Relaxed structures from a DFT study of gaseous BCl3(OMe2); name: trichloro(dimethyl ether)boron

They can include metastable forms and fragments. An ion may have rearranged or come apart. Learned potentials proposed many of the starting structures.

The neutral form of BCl3(OMe2) (1 B, 2 C, 3 Cl, 6 H and 1 O atoms, singlet), relaxed in ωB97X-D3(BJ):
13
pbc="F F F"
B 0.646 -0.58 -1.245
Cl 0.349 -2.361 -1.421
Cl 0.211 0.338 -2.749
Cl 2.314 -0.183 -0.613
C -0.336 -0.779 1.166
O -0.379 -0.066 -0.099
C -0.437 1.369 0.115
H -1.228 -0.487 1.734
H 0.586 -0.512 1.7
H -0.354 -1.847 0.935
H -1.322 1.571 0.732
H -0.533 1.838 -0.868
H 0.484 1.698 0.615

The cation of BCl3(OMe2) (1 B, 2 C, 3 Cl, 6 H and 1 O atoms, charge +1, doublet), relaxed in ωB97X-D3(BJ):
13
pbc="F F F"
B 0.709 -0.502 -1.088
Cl 0.283 -2.224 -1.67
Cl 0.169 0.036 -2.792
Cl 2.363 -0.181 -0.61
C -0.333 -0.792 1.2
O -0.319 -0.051 -0.076
C -0.431 1.407 0.121
H -1.263 -0.516 1.709
H 0.556 -0.513 1.78
H -0.333 -1.858 0.949
H -1.358 1.575 0.682
H -0.496 1.859 -0.874
H 0.454 1.759 0.668

The anion of BCl3(OMe2) (1 B, 2 C, 3 Cl, 6 H and 1 O atoms, charge -1, doublet), relaxed in ωB97X-D3(BJ):
13
pbc="F F F"
B -0.223 -0.224 -1.636
Cl -0.78 -1.975 -1.951
Cl -0.66 0.85 -3.143
Cl 1.676 -0.207 -1.481
C 0.716 -1.458 2.071
O -0.85 0.236 -0.456
C -0.564 1.533 0.001
H 0.296 -1.788 3.025
H 1.797 -1.487 1.917
H 0.069 -1.136 1.249
H -1.158 1.713 0.913
H -0.828 2.295 -0.755
H 0.508 1.648 0.247

The neutral form of BCl2(OMe2) (1 B, 2 C, 2 Cl, 6 H and 1 O atoms, doublet), relaxed in ωB97X-D3(BJ):
12
pbc="F F F"
B 1.519 0.613 0.144
Cl 2.785 -0.609 0.499
Cl 1.023 1.708 1.502
C -0.421 -1.055 0.587
O 0.229 -0.16 -0.354
C -0.707 0.679 -1.067
H -1.111 -1.682 0.023
H 0.368 -1.65 1.038
H -0.941 -0.463 1.341
H -1.406 0.024 -1.588
H -0.116 1.265 -1.766
H -1.222 1.331 -0.36

The cation of BCl2(OMe2) (1 B, 2 C, 2 Cl, 6 H and 1 O atoms, charge +1, singlet), relaxed in ωB97X-D3(BJ):
12
pbc="F F F"
B -1.465 -0.072 -0.612
Cl -2.61 1.083 -0.085
Cl -1.788 -1.306 -1.751
C 1.004 -0.837 -0.541
O -0.132 -0.001 -0.059
C 0.25 0.9 1.065
H 1.879 -0.192 -0.511
H 0.775 -1.145 -1.554
H 1.088 -1.683 0.136
H 0.76 1.755 0.627
H -0.661 1.186 1.577
H 0.9 0.313 1.708

The anion of BCl2(OMe2) (1 B, 2 C, 2 Cl, 6 H and 1 O atoms, charge -1, triplet), relaxed in ωB97X-D3(BJ):
12
pbc="F F F"
B 1.935 -0.049 1.559
Cl 2.968 -1.073 2.717
Cl 2.595 1.693 1.543
C -1.832 -1.697 -0.322
O 0.953 -0.459 0.893
C -0.278 1.667 -1.35
H -0.894 -1.367 0.117
H -2.108 -2.744 -0.328
H -2.513 -0.979 -0.762
H -0.982 1.302 -2.088
H 0.021 2.707 -1.382
H 0.134 1 -0.598
